Relaxed structures from a DFT study of Si substituting for Ti at the (011) twin boundary in C54 TiSi2

They can include metastable forms and reference structures, such as a clean host or a free molecule. Learned potentials proposed many of the starting structures, and made any amorphous part.

A bicrystal and its third vector (Si129Ti63), relaxed in r2SCAN:
192
Lattice="9.5577 5.9227 0.0017 -9.5577 5.9227 0.005 -0.0041 0.0134 23.9143" pbc="T T T"
Ti -0.639 1.707 -0.001
Ti -5.418 7.631 0.005
Si 7.776 5.608 1.149
Si -3.003 2.645 1.152
Si 1.777 2.646 1.154
Si -6.558 5.607 1.152
Si -1.781 5.608 1.152
Si 2.999 5.607 1.154
Si -3.003 8.571 1.153
Si 1.778 8.569 1.154
Si 0.604 0.646 1.991
Si -5.386 3.608 1.991
Si -0.606 3.607 1.989
Si 4.172 3.608 1.992
Si -4.175 6.57 1.99
Si 0.603 6.57 1.992
Si 5.38 6.569 1.993
Si -0.607 9.53 1.991
Ti -1.78 1.571 3.025
Ti -3.003 4.534 3.024
Ti 1.777 4.534 3.028
Ti 6.554 4.532 3.022
Ti -6.556 7.494 3.03
Ti -1.78 7.495 3.025
Ti 2.998 7.494 3.029
Ti 1.776 10.456 3.027
Si 0.592 2.503 3.974
Si -5.367 5.467 3.976
Si -0.592 5.47 3.976
Si 4.189 5.466 3.98
Si -4.191 8.428 3.979
Si 0.584 8.429 3.978
Si 5.364 8.43 3.978
Si -0.592 11.387 3.975
Si -1.789 3.513 5.011
Si 2.995 3.515 5.017
Si -7.77 6.476 5.02
Si -2.991 6.483 5.021
Si 1.784 6.483 5.022
Si 6.559 6.474 5.016
Si -1.789 9.439 5.023
Si 2.992 9.444 5.02
Ti -0.598 1.472 5.961
Ti -4.183 4.443 5.976
Ti 0.6 4.435 5.962
Ti 5.376 4.435 5.976
Ti -5.372 7.398 5.984
Ti -0.597 7.402 5.986
Ti 4.175 7.401 5.974
Ti 0.593 10.365 5.97
Si -2.999 2.395 6.916
Si 1.793 2.396 6.922
Si -6.572 5.356 6.926
Si -1.784 5.355 6.918
Si 2.99 5.358 6.923
Si 7.765 5.358 6.921
Si -2.982 8.318 6.943
Si 1.785 8.328 6.93
Si -0.588 3.365 7.919
Si 0.597 0.453 7.959
Si -5.373 3.414 7.971
Si 4.189 3.414 7.968
Si -4.189 6.369 7.976
Si 0.605 6.387 7.975
Si 5.365 6.374 7.974
Si -0.595 9.351 7.987
Ti -1.791 1.38 8.913
Ti -3 4.331 8.914
Ti 1.774 4.335 8.912
Ti 6.575 4.349 8.936
Ti -6.558 7.313 8.931
Ti 2.986 7.317 8.941
Ti 1.767 10.261 8.935
Ti -1.767 7.28 8.95
Si -0.606 5.101 9.769
Si -0.593 11.215 9.926
Si 0.595 2.303 9.961
Si -5.402 5.261 9.953
Si 4.192 5.264 9.96
Si 0.547 8.2 9.978
Si 5.381 8.217 9.955
Si -4.169 8.264 9.961
Si -3.141 6.213 10.75
Si -1.821 3.228 10.806
Si 2.986 3.279 10.804
Si -7.772 6.24 10.808
Si 1.884 6.159 10.799
Si 6.574 6.222 10.808
Si -1.684 9.246 10.824
Si 2.993 9.202 10.815
Si -0.698 6.642 11.655
Ti 0.589 4.237 11.939
Ti -0.632 1.239 11.956
Ti -4.132 4.205 11.96
Ti 5.433 4.185 11.958
Ti -5.389 7.204 11.962
Ti 4.134 7.184 11.961
Ti 0.628 10.177 11.961
Si -1.787 3.262 13.103
Si 2.986 3.287 13.113
Si -7.775 6.247 13.12
Si -3.07 6.247 13.132
Si 1.837 6.199 13.129
Si 6.567 6.233 13.114
Si -1.663 9.203 13.128
Si 2.995 9.22 13.113
Si 0.599 2.322 13.948
Si -0.604 5.234 14.036
Si -5.382 5.292 13.954
Si 4.177 5.281 13.953
Si 0.525 8.235 13.967
Si 5.384 8.236 13.962
Si -4.164 8.265 13.962
Si -0.604 11.223 13.984
Ti -1.789 1.407 14.992
Ti -2.994 4.369 14.976
Ti 1.768 4.36 14.993
Ti 6.568 4.366 14.976
Ti -6.563 7.329 14.995
Ti -1.792 7.316 15.025
Ti 2.986 7.338 14.977
Ti 1.769 10.289 14.991
Si -5.376 3.442 15.936
Si -0.591 3.437 15.938
Si 4.182 3.437 15.944
Si -4.194 6.394 15.94
Si 0.592 6.406 15.93
Si 5.364 6.397 15.937
Si -0.592 9.377 15.945
Si 0.589 0.474 15.952
Si -2.999 2.428 16.984
Si 1.784 2.423 16.986
Si -6.575 5.383 16.988
Si -1.793 5.376 16.993
Si 2.983 5.379 16.987
Si 7.762 5.388 16.982
Si -2.999 8.351 16.992
Si 1.777 8.353 16.983
Ti -0.603 1.508 17.938
Ti -4.189 4.465 17.938
Ti 0.591 4.458 17.949
Ti 5.368 4.465 17.93
Ti -5.382 7.423 17.944
Ti -0.607 7.428 17.926
Ti 4.17 7.427 17.935
Ti 0.591 10.392 17.949
Si -1.797 3.541 18.898
Si 2.986 3.543 18.894
Si -7.777 6.505 18.904
Si -3 6.504 18.897
Si 1.777 6.507 18.887
Si 6.556 6.503 18.895
Si -1.794 9.468 18.896
Si 2.986 9.469 18.894
Si 0.583 2.529 19.939
Si -5.375 5.493 19.936
Si -0.599 5.495 19.933
Si 4.181 5.493 19.934
Si -4.199 8.457 19.936
Si 0.577 8.453 19.936
Si 5.357 8.455 19.935
Si -0.6 11.418 19.938
Ti -1.788 1.599 20.887
Ti -3.011 4.559 20.888
Ti 1.769 4.56 20.885
Ti 6.546 4.561 20.882
Ti -6.565 7.521 20.895
Ti -1.787 7.521 20.89
Ti 2.99 7.52 20.885
Ti 1.768 10.483 20.886
Si 0.596 0.674 21.923
Si -5.394 3.633 21.92
Si -0.614 3.634 21.921
Si 4.164 3.635 21.922
Si -4.183 6.596 21.925
Si 0.595 6.597 21.921
Si 5.371 6.597 21.921
Si -0.615 9.557 21.922
Si -3.011 2.672 22.76
Si 1.769 2.673 22.76
Si -6.566 5.633 22.759
Si -1.788 5.634 22.759
Si 2.99 5.634 22.759
Si 7.768 5.636 22.755
Si -3.012 8.597 22.76
Si 1.769 8.596 22.759
Ti -4.147 4.682 23.913
Ti 0.632 4.683 23.914
Ti 5.41 4.683 23.91
Ti -0.645 7.644 23.914
Ti 4.134 7.645 23.914
Ti 0.632 10.606 23.914
